Relaxed surfaces of SiO2 (P43212)

Miller indices refer to the conventional cell with roughly a = 7.4 Å, c = 8.6 Å. A slab's termination, or an adsorbate's site, needn't be the most stable one. Unless it was free, the lattice is the bulk crystal's, which may come from another functional.

A (101) slab (48 O and 24 Si atoms), relaxed in r2SCAN with the first 24 atoms held:
72
Lattice="7.5278 0 0 0 11.4609 0 0 0 24.4951" pbc="T T F"
O 1.549 6.802 10.306
Si 2.447 10.359 10.855
O 0.94 2.754 10.99
O 4.641 2.138 11.066
Si 2.865 7.275 11.107
Si 6.888 10.195 11.056
O 0.896 10.662 11.149
O 2.824 8.865 11.322
O 5.978 11.405 11.6
O 3.329 11.397 11.705
O 6.651 8.874 11.942
Si 4.662 0.802 11.959
Si 0.899 3.185 12.536
O 2.887 6.574 12.553
O 7.093 4.051 12.791
O 2.215 4.044 12.895
O 6.588 6.583 13.173
O 4.66 4.786 13.347
O 0.877 1.849 13.429
Si 3.124 5.253 13.44
Si 6.629 8.174 13.388
O 4.704 1.233 13.505
Si 6.211 5.089 13.64
O 5.313 8.646 14.189
O 2.924 0.441 6.973
O 7.05 9.037 7.104
O 2.194 9.246 7.069
Si 0.942 8.389 7.311
O 6.599 0.118 7.539
O 4.592 9.834 7.645
Si 3.103 10.568 7.69
O 4.548 5.906 7.796
O 0.986 6.901 7.774
Si 6.103 10.052 7.967
Si 6.684 1.528 8.197
O 0.572 2.077 8.521
O 5.391 2.282 8.591
O 0.862 4.59 9.037
Si 0.572 6.162 9.213
O 2.942 2.974 9.258
Si 5.024 5.976 9.251
O 2.685 10.505 9.28
Si 1.379 3.149 9.486
O 6.591 6.491 9.532
O 6.517 9.888 9.509
Si 4.469 3.049 9.754
O 5.032 4.49 10.053
O 4.197 6.926 10.31
O 0.433 8.522 14.185
O 1.268 10.959 14.442
Si 0.705 0.938 14.741
Si 5.143 0.838 15.009
O 2.753 5.561 14.986
O 2.827 8.958 14.963
O 6.706 1.014 15.238
O 6.449 4.943 15.215
Si 1.26 9.472 15.244
Si 4.336 9.286 15.283
O 4.626 10.858 15.458
O 1.627 1.705 15.904
O 4.336 1.91 15.975
Si 2.92 2.459 16.299
Si 2.339 5.396 16.528
O 4.75 8.547 16.722
O 0.784 9.543 16.699
Si 6.866 4.88 16.806
O 0.828 5.614 16.851
O 2.835 3.869 16.956
Si 4.706 7.06 17.184
O 5.958 6.202 17.427
O 3.286 6.411 17.391
O 6.688 3.546 17.522

A (113) slab (120 O and 60 Si atoms), relaxed in r2SCAN with the first 64 atoms held:
180
Lattice="10.6459 0 0 5.3229 18.1573 0 0 0 26.3735" pbc="T T F"
Si 6.418 16.541 10.632
O 8.956 4.537 10.69
O 3.019 9.078 10.689
O 4.069 1.28 11.042
Si 5.323 2.284 10.968
O 7.627 17.526 11.031
O 4.951 3.693 11.65
O 5.309 6.292 11.726
O 7.142 8.13 11.706
O 6.577 1.673 11.769
O 10.66 15.235 11.799
O 12.336 17.225 11.767
Si 2.957 0.529 11.927
Si 7.688 0.522 11.913
Si 4.228 5.114 11.884
O 5.695 15.96 11.95
Si 9.741 13.936 12.032
Si 8.28 9.186 12.138
O 5.695 11.912 12.115
Si 9.551 4.601 12.18
Si 13.011 9.193 12.151
O 10.632 3.423 12.339
O 11.9 8.042 12.295
O 12.336 10.647 12.297
O 10.66 12.637 12.265
O 1.819 1.585 12.359
O 10.274 6.022 12.415
O 9.392 8.436 13.023
O 7.627 10.347 13.033
Si 10.646 7.431 13.096
O 8.342 4.397 13.223
Si 11.741 11.859 13.165
O 8.956 18.013 13.224
Si 0.905 2.517 13.299
O 3.504 8.977 13.272
O 8.827 14.214 13.326
O 8.342 0.637 13.375
O 3.633 5.178 13.374
Si 6.418 11.331 13.433
Si 5.323 15.76 13.502
O 12.95 12.844 13.565
O 14.715 14.755 13.575
O 1.819 3.448 14.239
O 15.597 17.169 14.183
O 10.632 1.611 14.259
O 5.337 10.554 14.333
O 7.013 12.544 14.301
O 6.577 15.149 14.303
Si 9.551 0.433 14.418
Si 7.688 13.998 14.447
O 11.018 11.279 14.483
Si 13.603 14.005 14.46
O 11.018 7.231 14.648
Si 4.418 9.255 14.566
Si 2.957 4.504 14.671
Si 7.688 4.512 14.685
Si 9.551 18.077 14.714
O 6.577 3.361 14.829
O 7.013 5.966 14.831
O 5.337 7.955 14.799
O 4.951 1.341 14.948
O 12.465 15.061 14.893
O 10.632 16.899 14.872
O 2.304 5.665 15.567
O 9.844 12.293 6.479
Si 3.296 4.091 6.936
O 11.735 10.297 7.088
O 11.802 17.312 7.13
O 6.871 1.835 7.184
O 2.098 2.911 7.198
O 4.887 3.571 7.257
O 10.684 14.879 7.314
Si 7.918 17.75 7.494
Si 7.342 0.39 7.551
Si 10.479 11.213 7.568
Si 9.919 13.481 7.636
O 11.517 7.697 7.829
Si 10.761 16.334 7.997
O 9.358 17.098 7.955
Si 6.174 3.091 8.075
O 3.033 5.123 8.206
Si 12.228 9.155 8.172
O 8.447 13.847 8.188
O 8.705 0.151 8.25
O 9.345 5.768 8.317
O 3.21 9.144 8.256
O 9.362 10.227 8.26
O 14.021 14.747 8.281
O 7.381 4.081 8.458
O 2.466 0.813 8.602
Si 1.6 2.191 8.583
O 10.803 12.484 8.616
Si 10.549 6.772 8.799
O 10.681 1.718 8.854
O 5.713 2.324 9.407
Si 8.226 5.166 9.361
Si 9.783 0.517 9.472
O 11.467 9.682 9.544
O 11.334 16.356 9.494
Si 2.206 4.893 9.579
O 11.526 5.796 9.616
Si 4.165 9.237 9.607
Si 9.845 9.46 9.63
Si 7.683 13.879 9.618
O 1.896 3.294 9.733
O 9.69 7.844 9.667
O 5.281 8.072 9.735
O 6.609 12.686 9.734
Si 13.964 14.224 9.703
O 6.948 15.323 9.723
O 5.341 17.363 9.733
O 7.147 6.268 9.818
O 4.957 10.645 9.796
O 4.1 13.032 10.389
Si 5.368 12.023 10.536
O 8.831 0.804 10.744
O 8.806 13.716 10.744
O 3.056 5.361 10.836
Si 6.218 7.204 10.755
O 13.05 14.872 10.841
O 8.99 9.964 10.881
Si 11.831 15.925 10.984
O 4.062 3.739 15.54
Si 5.316 2.756 15.598
Si 6.482 7.257 15.699
O 3.262 9.462 15.662
O 8.858 4.207 15.757
O 8.322 17.871 15.788
O 8.893 0.551 15.887
O 14.296 13.515 15.89
O 8.335 14.149 15.884
Si 11.522 15.94 15.851
Si 11.72 6.648 15.998
O 7.628 8.348 15.956
O 9.631 9.889 16.097
Si 10.688 11.086 16.067
O 5.361 15.386 16.286
O 10.223 12.494 16.653
O 12.561 16.8 16.741
O 10.591 15.067 16.793
O 10.614 5.808 16.868
O 12.215 7.885 16.877
O 11.977 10.591 16.906
Si 4.851 13.941 16.945
O 5.904 6.582 17.036
Si 8.415 9.339 17.022
Si 12.96 9.322 16.957
O 5.379 9.757 17.042
Si 9.469 13.884 17.038
O 5.766 2.569 17.128
Si 9.762 4.472 17.054
O 5.693 12.572 17.143
Si 13.624 17.907 17.179
O 10.791 3.236 17.259
O 7.667 10.786 17.385
Si 7.961 18.081 17.365
O 1.896 1.359 17.583
Si 6.128 11.103 17.681
Si 5.438 16.166 17.728
O 4.262 0.063 17.876
O 6.907 16.928 17.876
O 14.937 17.312 17.917
O 7.46 0.773 18.123
Si 0.653 2.104 18.279
O 8.669 4.446 18.313
O 8.756 8.49 18.309
O 3.144 9.385 18.349
Si 6.162 1.678 18.401
O 4.896 14.748 18.437
Si 5.229 6.465 18.522
Si 4.746 9.384 18.538
O 8.821 13.948 18.472
O 3.909 5.644 18.556
O 4.776 0.916 18.981
Si 7.265 4.312 19.014
O 5.24 7.978 19.148
O 5.46 10.739 19.165
O 6.468 5.596 19.349
O 6.7 2.883 19.423
O 10.649 1.802 19.608

A (111) slab (72 O and 36 Si atoms), relaxed in r2SCAN with the first 36 atoms held:
108
Lattice="10.6459 0 0 5.3229 10.1498 0 0 0 27.0665" pbc="T T F"
Si 9.741 6.406 11.392
O 10.274 0.131 11.642
Si 4.228 1.183 11.648
Si 5.323 8.72 11.755
O 10.66 5.397 12.243
O 14.715 7.887 12.32
O 5.309 0.241 12.374
O 8.956 2.279 12.395
O 8.827 7.293 12.375
O 5.695 4.694 12.474
O 3.019 1.527 12.654
O 6.577 8.591 12.754
O 12.336 3.689 13.264
O 12.95 6.225 13.265
O 12.465 8.809 13.309
Si 11.741 5.172 13.411
Si 7.688 7.665 13.453
Si 13.603 7.678 13.462
Si 11.551 10.085 13.658
Si 8.28 2.343 13.855
Si 2.366 2.356 13.863
Si 6.418 4.849 13.906
O 7.142 1.212 14.008
O 7.627 3.796 14.052
O 7.013 6.333 14.053
O 1.254 1.43 14.563
O 8.342 8.494 14.663
O 11.018 5.327 14.842
O 3.504 2.728 14.942
O 14.279 7.742 14.921
O 10.632 9.78 14.943
O 9.392 2.135 14.996
O 5.337 4.624 15.074
Si 10.646 1.301 15.562
Si 9.551 8.838 15.668
O 15.597 9.89 15.674
O 5.723 3.011 6.847
Si 14.906 9.867 6.903
O 3.76 1.095 7.754
O 8.387 0.298 7.869
Si 4.93 2.273 7.921
O 8.368 4.853 7.898
O 5.062 8.742 7.862
O 10.605 6.567 8.158
O 10.769 3.906 8.343
Si 9.841 5.192 8.453
O 6.732 6.709 8.581
O 7.567 9.191 8.649
O 3.853 3.508 8.694
Si 6.26 8.256 8.811
Si 2.78 0.559 8.894
O 6.001 1.249 8.86
O 1.431 1.491 8.861
Si 7.227 0.223 9.013
O 12.164 8.737 8.98
Si 7.398 5.369 9.094
O 12.923 6.046 9.143
Si 11.743 7.198 9.214
Si 11.355 2.804 9.422
Si 2.981 4.576 9.558
O 6.53 4.395 9.996
O 8.948 5.616 10.074
O 10.026 2.322 10.166
O 12.404 3.714 10.252
O 5.743 8.16 10.33
O 3.511 0.528 10.358
O 7.98 0.604 10.442
O 10.859 7.262 10.596
O 4.02 5.038 10.706
Si 9.265 1.292 11.143
Si 5.291 4.118 11.05
O 5.005 2.55 11.224
Si 4.554 3.474 15.875
O 10.414 7.522 16.174
Si 14.829 8.592 16.192
Si 10.841 5.95 16.337
O 5.516 2.391 16.563
O 5.272 7.706 16.939
O 8.857 9.577 16.924
O 11.09 1.841 16.979
O 7.579 6.39 17.032
O 7.583 3.828 17.149
O 9.796 5.049 17.096
O 12.282 5.644 17.12
O 3.836 4.264 17.221
O 13.631 9.11 17.196
Si 6.601 2.748 17.745
Si 8.354 5.131 17.852
Si 6.46 7.148 17.884
O 7.394 1.406 18.107
Si 12.949 4.615 18.141
Si 8.098 0.008 18.431
Si 8.268 9.538 18.438
Si 11.586 1.814 18.488
O 2.181 0.798 18.742
O 12.142 3.337 18.671
Si 4.772 4.738 18.739
O 7.168 8.38 18.682
O 5.58 6.089 18.781
O 9.696 0.212 18.914
O 5.631 3.393 18.937
O 11.103 7.018 19.233
Si 11.011 8.525 19.346
O 10.222 1.498 19.43
O 3.3 5.018 19.374
O 8.231 5.215 19.376
O 9.639 9.388 19.351
O 12.333 9.452 19.436

A (211) slab (96 O and 48 Si atoms), relaxed in r2SCAN with the first 57 atoms held:
144
Lattice="11.4609 0 0 -1.5722 13.6216 0 0 0 25.9425" pbc="T T F"
O 2.973 6.437 10.724
Si 11.038 3.448 10.816
O 10.573 7.5 10.802
O 2.692 0.632 10.864
O 7.021 7.344 10.853
O 5.723 9.604 11.004
Si 1.601 10.359 11.06
O 3.192 10.202 11.213
Si 4.686 10.8 11.27
Si 6.763 5.849 11.392
Si 8.799 12.598 11.433
O -1.132 13.104 11.45
O 9.717 2.84 11.504
O 4.894 1.888 11.604
O 9.387 0.224 11.665
O 1.128 11.754 11.714
O 0.9 9.142 11.841
O 0.787 3.496 11.875
O 5.234 5.668 11.865
Si 0.423 13.193 11.851
Si 3.679 6.003 12.102
Si -0.42 8.272 12.134
O 7.426 1.849 12.236
Si 9.017 1.647 12.321
O 7.747 5.577 12.631
O 9.831 9.228 12.59
O 8.542 11.52 12.601
O 2.981 4.681 12.695
O 4.989 11.412 12.724
Si 5.932 1.668 12.809
O 3.522 7.227 13.134
Si 1.645 3.925 13.17
O -0.06 7.217 13.293
O 2.151 0.045 13.38
O 5.733 0.196 13.433
Si 8.973 10.254 13.489
O 9.489 1.706 13.86
O 5.629 2.77 13.939
O 2.076 2.614 13.99
O 7.637 9.523 14.001
Si 4.522 12.339 13.953
O 0.779 4.873 14.141
Si 8.118 5.628 14.197
O 9.708 5.472 14.35
Si -0.259 6.069 14.407
Si 1.819 1.119 14.529
Si 3.854 7.867 14.57
O 5.384 8.374 14.587
O 3.201 11.73 14.64
O 9.839 10.779 14.741
O 2.871 9.115 14.802
O 7.645 7.023 14.851
O 0.289 0.937 15.002
O 7.417 4.411 14.978
Si 6.939 8.462 14.988
O 5.731 12.387 15.012
Si 6.096 3.541 15.271
O 2.288 1.374 4.927
O 4.722 8.161 6.144
Si 2.144 1.999 6.287
O 3.245 2.928 7.007
O 0.819 1.807 7.212
O 10.552 3.748 7.608
Si 4.6 8.183 7.644
O 7.404 11.254 7.599
O 3.525 11.668 8.006
O 9.715 1.255 8.07
Si 11.044 2.283 8.111
O 8.184 4.591 8.137
O 5.547 3.836 8.19
Si 3.92 3.624 8.31
O 9.995 6.411 8.304
O 5.689 13.469 8.295
O 3.254 7.711 8.439
O -0.258 8.551 8.4
Si 8.197 1.051 8.496
Si 9.741 4.841 8.498
O 3.22 5.065 8.49
O 9.991 10.933 8.482
O 5.764 8.281 8.741
Si -0.231 10.066 8.736
Si 8.263 10.931 8.807
Si 6.978 3.88 8.939
Si 4.26 12.67 8.899
O 7.52 2.334 9.133
O 1.022 6.432 9.126
Si 2.638 6.411 9.161
Si -0.401 7.166 9.256
O 4.957 0.386 9.409
O 1.064 10.472 9.515
O 0.057 2.408 9.648
O 3.599 2.669 9.555
O 8.015 9.476 9.615
O 10.377 4.708 10.028
Si 6.653 8.71 10.028
O 8.367 12.036 10.017
Si 4.064 1.325 10.341
O 6.953 4.64 10.341
O 4.892 12.052 10.288
Si 10.18 1.229 15.258
Si 2.557 10.527 15.513
O 0.948 10.692 15.581
O 2.883 0.875 15.736
O 3.828 6.639 15.688
O 7.889 13.52 15.754
O 4.822 4.291 15.891
O -0.048 6.749 15.875
Si -0.616 10.53 16.002
O 6.677 2.343 16.153
O 0.867 3.575 16.348
O 10.07 2.321 16.446
Si 6.575 12.811 16.358
O 6.968 8.99 16.487
O -0.861 9.081 16.691
Si 4.143 5.504 16.789
O 8.953 6.798 16.857
Si 10.452 7.509 16.968
O 3.268 10.44 16.991
O -0.889 11.693 17.105
O 7.001 11.53 17.167
Si 3.31 0.997 17.291
Si 10.995 3.328 17.309
O 7.395 0.27 17.411
Si 6.394 1.524 17.476
O 4.901 0.928 17.596
O 2.821 4.973 17.558
Si 1.864 3.663 17.655
O 9.835 4.391 17.673
Si 4.124 9.324 17.818
Si 7.065 10 17.805
Si -0.616 13.095 17.792
O 2.872 2.426 17.873
O 5.409 5.454 17.965
O 3.63 7.888 17.974
O 0.976 13.353 17.998
O -0.05 0.553 18.137
Si 9.306 5.828 18.112
Si 6.601 4.528 18.435
O 5.465 9.906 18.389
O 6.544 2.933 18.54
O 10.592 6.812 18.501
O 0.556 3.468 18.648
O 8.209 9.668 18.766
O 7.883 5.351 18.88

A (102) slab (72 O and 36 Si atoms), relaxed in r2SCAN with the first 38 atoms held:
108
Lattice="7.5278 0 0 0 17.3596 0 0 0 25.3612" pbc="T T F"
Si 6.629 10.864 10.608
O 1.549 4.047 10.994
O 4.198 4.151 11.006
O 6.504 7.165 11.257
O 2.74 7.931 11.255
O 0.435 10.945 11.507
O 5.313 11.049 11.519
Si 2.865 4.232 11.905
Si 0.899 17.259 11.919
O 4.704 15.098 12.196
O 2.868 11.348 12.335
O 0.877 15.705 12.325
O 7.093 0.635 12.442
O 2.215 0.594 12.538
O 2.824 5.664 12.628
Si 2.447 7.229 12.676
Si 1.317 11.576 12.69
Si 6.888 7.008 12.812
Si 4.404 11.348 12.812
O 1.023 13.157 12.8
O 2.887 3.097 13.042
O 0.896 7.42 13.052
O 4.66 1.147 13.208
O 6.651 5.47 13.218
Si 3.124 1.559 13.449
Si 0.64 14.578 13.449
O 4.787 12.769 13.46
Si 6.211 1.338 13.584
O 6.588 2.903 13.632
Si 5.081 14.35 13.571
O 5.978 7.973 13.722
O 3.329 7.932 13.818
O 4.641 10.222 13.935
O 6.631 14.579 13.925
O 0.94 10.829 14.064
Si 4.662 8.667 14.341
Si 6.629 4.335 14.355
O 4.198 14.981 14.754
O 2.619 14.487 7.494
O 6.713 14.487 7.807
O 0.18 17.017 8.044
O 5.172 16.945 8.066
Si 6.462 16.029 8.293
O 2.726 0.443 8.374
O 5.11 4.478 8.487
O 0.653 4.719 8.699
O 7.041 7.233 8.713
Si 0.728 6.259 8.757
Si 1.22 0.577 8.897
O 2.115 6.965 8.875
O 2.861 12.123 8.91
Si 2.533 13.804 8.852
O 0.92 2.168 9.023
O 0.488 10.699 8.983
Si 2.012 10.822 9.04
Si 4.19 0.472 9.056
O 2.905 9.5 9.149
Si 7.021 13.749 9.272
O 4.573 7.493 9.416
O 4.639 1.945 9.464
O 1.04 13.849 9.642
Si 5.08 3.558 9.717
Si 3.096 7.994 9.698
Si 0.525 3.496 9.846
O 6.365 12.399 9.812
Si 6.056 7.858 9.878
O 6.172 15.233 9.932
O 6.22 9.42 9.989
O 3.615 14.28 10.017
O 1.014 17.294 10.347
O 6.592 3.393 10.447
O 4.186 16.9 10.403
Si 4.583 15.366 10.636
O 1.589 14.785 14.751
O 6.479 0.732 15.041
O 2.798 1.325 15.013
O 1.635 6.554 15.143
O 5.327 4.622 15.302
O 0.388 4.314 15.417
Si 0.823 10.464 15.665
Si 2.893 15.001 15.667
O 4.483 8.482 15.906
Si 1.537 5.243 16.101
O 1.401 8.995 16.112
O 6.823 7.466 16.223
O 6.85 10.595 16.208
Si 0.897 7.476 16.284
Si 2.416 0.604 16.404
O 2.954 4.528 16.354
O 1.919 11.478 16.367
Si 6.959 0.148 16.512
O 2.828 16.403 16.455
Si 4.509 4.886 16.665
O 3.146 13.73 16.71
O 0.905 0.866 16.776
Si 3.26 12.159 16.8
O 6.8 16.02 16.784
Si 5.451 7.811 16.995
O 4.509 11.338 17.189
O 1.178 6.244 17.397
O 4.799 6.322 17.359
O 6.058 1.212 17.544
O 3.361 1.428 17.506
Si 4.787 2.073 17.564
O 4.922 3.642 17.695
Si 6.046 10.627 17.71
O 5.667 9.005 18.047
O 6.738 11.407 18.812
